Relaxed surfaces of Pt5S4 (P21/c)

Miller indices refer to the conventional cell with roughly a = 6.5 Å, b = 4.5 Å, c = 10.8 Å, beta = 101.5°. A slab's termination, or an adsorbate's site, needn't be the most stable one. Unless it was free, the lattice is the bulk crystal's, which may come from another functional.

A (001) slab (10 Pt and 8 S atoms), relaxed in RPBE:
18
Lattice="4.5486 0 0 0 6.5143 0 0 0 23.3387" pbc="T T F"
Pt 3 5.423 7.284
S 4.373 3.556 7.398
S 1.677 0.826 7.562
Pt 3.066 2.157 8.972
Pt 1.443 4.312 9.033
Pt 0.031 0.002 9.058
S 0.183 2.997 10.509
S 2.865 5.634 10.507
Pt 1.556 1.087 10.907
Pt 3.83 4.333 12.431
S 2.457 2.422 12.829
S 0.591 6.3 12.832
Pt 3.717 1.108 14.306
Pt 2.305 5.417 14.28
Pt 0.792 3.263 14.367
S 3.952 4.594 15.777
S 2.099 1.864 15.94
Pt 0.725 6.511 16.055

A (001) slab with O added as an adsorbate (1 O, 20 Pt and 16 S atoms), relaxed in RPBE with the first 18 atoms held:
37
Lattice="4.5486 6.5143 0 -4.5486 6.5143 0 0 0 23.3387" pbc="T T F"
Pt -1.549 5.423 6.034
Pt 3 5.423 6.034
S -0.175 3.556 6.148
S -0.175 10.07 6.148
S -2.871 7.34 6.312
S 1.677 7.34 6.312
Pt -1.482 2.157 7.722
Pt -1.482 8.671 7.722
Pt 1.443 4.312 7.783
Pt -4.518 6.517 7.808
Pt 0.031 6.517 7.808
Pt 1.443 10.826 7.783
S 0.183 2.997 9.259
S -1.683 5.634 9.257
S 2.865 5.634 9.257
S 0.183 9.512 9.259
Pt -2.993 7.601 9.657
Pt 1.556 7.601 9.657
Pt -0.72 4.335 11.183
Pt -0.723 10.844 11.182
S -3.954 6.294 11.577
S 0.589 6.299 11.581
S -2.101 8.934 11.606
S 2.461 8.938 11.571
Pt -2.243 5.419 13.033
Pt 2.299 5.42 13.021
Pt 3.716 7.619 13.043
Pt -0.84 7.638 13.108
Pt 0.797 9.775 13.104
Pt 0.785 3.273 13.152
S -0.601 4.608 14.546
S -0.63 11.063 14.528
S -2.521 8.326 14.708
S 2.103 8.381 14.677
Pt -3.869 6.46 14.796
Pt 0.741 6.512 14.823
O -2.062 8.813 16.055

A (001) slab with O added as an adsorbate (1 O, 20 Pt and 16 S atoms), relaxed in RPBE with the first 18 atoms held:
37
Lattice="4.5486 6.5143 0 -4.5486 6.5143 0 0 0 23.3387" pbc="T T F"
Pt -1.549 5.423 6.034
Pt 3 5.423 6.034
S -0.175 3.556 6.148
S -0.175 10.07 6.148
S -2.871 7.34 6.312
S 1.677 7.34 6.312
Pt -1.482 2.157 7.722
Pt -1.482 8.671 7.722
Pt 1.443 4.312 7.783
Pt -4.518 6.517 7.808
Pt 0.031 6.517 7.808
Pt 1.443 10.826 7.783
S 0.183 2.997 9.259
S -1.683 5.634 9.257
S 2.865 5.634 9.257
S 0.183 9.512 9.259
Pt -2.993 7.601 9.657
Pt 1.556 7.601 9.657
Pt -0.739 4.323 11.211
Pt -0.712 10.831 11.15
S 0.545 6.31 11.55
S -3.942 6.273 11.633
S -2.102 8.923 11.559
S 2.526 8.879 11.596
Pt 2.25 5.401 12.946
Pt 0.823 9.72 13.043
Pt 0.784 3.246 13.136
Pt -2.27 5.394 13.103
Pt 3.733 7.544 13.13
Pt -0.846 7.636 13.074
S -0.663 10.997 14.382
S -0.605 4.564 14.566
S 2.088 8.338 14.704
S -2.217 8.738 14.663
Pt 0.716 6.477 14.792
Pt -4.012 6.218 14.983
O -2.874 7.762 15.706

A (001) slab with O2H added as an adsorbate (1 H, 2 O, 20 Pt and 16 S atoms), relaxed in RPBE with the first 18 atoms held:
39
Lattice="4.5486 6.5143 0 -4.5486 6.5143 0 0 0 23.3387" pbc="T T F"
Pt -1.549 5.423 6.034
Pt 3 5.423 6.034
S -0.175 3.556 6.148
S -0.175 10.07 6.148
S -2.871 7.34 6.312
S 1.677 7.34 6.312
Pt -1.482 2.157 7.722
Pt -1.482 8.671 7.722
Pt 1.443 4.312 7.783
Pt -4.518 6.517 7.808
Pt 0.031 6.517 7.808
Pt 1.443 10.826 7.783
S 0.183 2.997 9.259
S -1.683 5.634 9.257
S 2.865 5.634 9.257
S 0.183 9.512 9.259
Pt -2.993 7.601 9.657
Pt 1.556 7.601 9.657
Pt -0.718 4.319 11.175
Pt -0.712 10.837 11.177
S -3.947 6.272 11.638
S 0.596 6.286 11.568
S -2.084 8.918 11.557
S 2.466 8.918 11.569
Pt 2.302 5.398 13.016
Pt -0.834 7.593 13.038
Pt 0.81 3.224 13.096
Pt -2.22 5.373 13.11
Pt 3.688 7.614 13.086
Pt 0.785 9.757 13.097
S -0.562 4.546 14.549
S -0.641 11.025 14.502
S -2.421 8.369 14.66
S 2.068 8.372 14.699
Pt -3.849 6.477 14.828
Pt 0.723 6.485 14.792
O -4.33 6.436 16.774
O 0.593 1.072 17.537
H -0.226 1.611 17.497
